Relaxed structures: I4mm Pb2ZrTiO6(100) [perovskite (110)] on F-43m InP(110)

1 cell of Pb2ZrTiO6(100) on 2 of InP(110), with [010] along [001]; the film is strained by +3.6% and +0.4% in the plane and −0.9% along its normal. The learned potential PET-MAD placed the film on the substrate, for up to three pairs of terminations. DFT then relaxed up to 6 Å on each side of the interface, with the rest of the substrate held and the rest of the film rigid, and the same atoms of each slab alone.

The interface (22 In, 42 O, 22 P, 14 Pb, 7 Ti and 7 Zr atoms), relaxed in r2SCAN+rVV10:
114
Lattice="0 5.886 0 -8.3241 0 0 0 0 56" pbc="T T F"
P -6.245 4.235 6.971
P -2.083 4.235 6.971
In -4.165 5.468 7.632
In -0.003 5.468 7.632
In -6.24 2.93 9.192
In -2.079 2.93 9.192
P -8.322 1.466 9.292
P -4.16 1.466 9.292
P -6.242 4.383 11.325
P -2.08 4.383 11.325
In -8.322 5.865 11.386
In -4.16 5.865 11.386
P -4.162 1.472 13.432
P 0 1.472 13.432
In -6.243 2.943 13.432
In -2.081 2.943 13.432
In -4.162 0 15.513
In 0 0 15.513
P -6.243 4.415 15.513
P -2.081 4.415 15.513
P -4.162 1.472 17.594
P 0 1.472 17.594
In -6.243 2.943 17.594
In -2.081 2.943 17.594
In -4.162 0 19.675
In 0 0 19.675
P -6.243 4.415 19.675
P -2.081 4.415 19.675
P -4.162 1.472 21.756
P 0 1.472 21.756
In -6.243 2.943 21.756
In -2.081 2.943 21.756
P -6.226 4.405 23.846
In -8.322 5.852 23.799
In -4.147 5.884 23.827
P -2.082 4.392 23.857
P -8.311 1.497 25.828
P -4.146 1.475 25.907
In -6.226 2.948 25.952
In -2.067 2.958 25.989
In -4.132 5.737 27.842
In -8.277 5.817 27.77
P -6.242 4.295 28.098
P -2.022 4.338 28.122
O -8.131 1.099 29.562
O -4.246 0.945 29.667
Pb -6.324 2.543 30.418
Pb -2.17 3.024 30.737
O -2.102 5.451 31.145
Zr -0.07 5.741 31.108
Ti -4.302 5.785 31.154
O -6.176 5.672 31.281
O -4.152 3.917 31.822
O -8.264 3.773 31.919
O -4.073 1.092 32.491
O -0.011 1.103 32.593
Zr -4.259 2.935 33.647
Ti -0.1 2.913 33.626
Pb -6.364 0.235 33.75
O -6.241 2.7 33.689
O -1.96 2.786 33.655
Pb -2.232 0.138 33.77
O -8.237 4.369 34.875
O -3.996 1.397 35.103
O -4.033 4.463 35.058
O -8.202 1.541 35.151
O -6.11 0.022 36.463
O -2.061 0.065 36.462
Pb -2.344 2.535 36.465
Pb -6.595 2.707 36.47
Ti -4.284 5.731 36.464
Zr -0.09 5.757 36.463
O -3.998 1.403 37.816
O -8.195 1.52 37.873
O -8.158 4.34 37.918
O -4.036 4.462 37.867
Zr -4.252 2.814 39.278
Ti -0.122 2.788 39.279
O -6.223 3.008 39.277
O -1.948 2.965 39.278
Pb -6.506 5.478 39.28
Pb -2.433 5.65 39.285
O -8.159 4.346 40.631
O -3.996 1.397 40.733
O -8.198 1.519 40.682
O -4.033 4.463 40.688
O -6.11 0.022 42.093
O -2.061 0.065 42.092
Pb -2.344 2.535 42.095
Pb -6.595 2.707 42.1
Ti -4.284 5.731 42.095
Zr -0.09 5.757 42.093
O -3.998 1.403 43.447
O -8.195 1.52 43.503
O -8.158 4.34 43.548
O -4.036 4.462 43.497
Pb -6.457 5.453 44.792
Zr -4.191 2.843 44.892
Ti -0.132 2.759 44.934
O -1.966 2.939 44.895
O -6.195 3.044 44.984
Pb -2.268 5.532 45.065
O -8.267 4.46 46.035
O -4.056 1.384 46.36
O -8.191 1.669 46.419
O -3.965 4.357 46.472
Ti -4.415 0.027 47.571
O -1.897 0.12 47.613
Pb -6.526 2.653 47.64
Zr -0.008 5.385 47.735
O -6.28 5.861 47.683
Pb -2.412 2.272 48.065
O -8.239 3.741 48.73
O -3.999 0.865 49.04

The strained slab of I4mm Pb2ZrTiO6(100) [perovskite (110)] alone (42 O, 14 Pb, 7 Ti and 7 Zr atoms), relaxed in r2SCAN+rVV10:
70
Lattice="0 5.886 0 -8.3241 0 0 0 0 33.6" pbc="T T F"
O -4.16 0.894 7.104
O -8.269 0.999 7.076
Pb -2.121 1.975 7.497
Pb -6.256 2.011 7.553
O -2.096 5.88 8.547
O -6.166 0.011 8.631
Zr -0.031 5.69 8.732
Ti -4.195 5.801 8.706
O -4.079 4.115 9.486
O -8.284 3.86 9.605
O -4.063 1.169 9.998
O -8.274 1.127 10.145
Ti -0.092 2.915 11.199
Zr -4.202 2.982 11.177
O -6.179 2.683 11.281
O -1.935 2.692 11.326
Pb -2.252 0.198 11.419
Pb -6.335 0.308 11.38
O -8.212 4.31 12.515
O -4.002 4.45 12.647
O -3.966 1.385 12.692
O -8.117 1.469 12.716
O -6.079 0.01 14.052
O -2.031 0.053 14.051
Pb -2.313 2.523 14.054
Pb -6.565 2.694 14.059
Ti -4.253 5.719 14.053
Zr -0.059 5.745 14.052
O -3.967 1.391 15.405
O -8.164 1.507 15.462
O -8.128 4.328 15.507
O -4.005 4.45 15.456
Zr -4.221 2.802 16.867
Ti -0.091 2.776 16.868
O -6.193 2.996 16.866
O -1.917 2.953 16.867
Pb -6.475 5.466 16.869
Pb -2.403 5.637 16.874
O -8.129 4.334 18.22
O -3.966 1.385 18.322
O -8.168 1.507 18.271
O -4.002 4.45 18.277
O -6.079 0.01 19.682
O -2.031 0.053 19.681
Pb -2.313 2.523 19.684
Pb -6.565 2.694 19.689
Ti -4.253 5.719 19.683
Zr -0.059 5.745 19.682
O -3.967 1.391 21.035
O -8.164 1.507 21.092
O -8.128 4.328 21.137
O -4.005 4.45 21.086
Pb -6.427 5.441 22.381
Ti -0.101 2.747 22.523
Zr -4.161 2.83 22.48
O -1.935 2.927 22.484
O -6.164 3.032 22.573
Pb -2.237 5.52 22.654
O -8.237 4.448 23.623
O -4.026 1.371 23.948
O -8.161 1.656 24.008
O -3.935 4.345 24.061
Ti -4.385 0.014 25.16
O -1.866 0.107 25.202
Pb -6.496 2.641 25.229
Zr -8.301 5.373 25.324
O -6.25 5.849 25.272
Pb -2.382 2.26 25.654
O -8.209 3.729 26.319
O -3.969 0.853 26.629
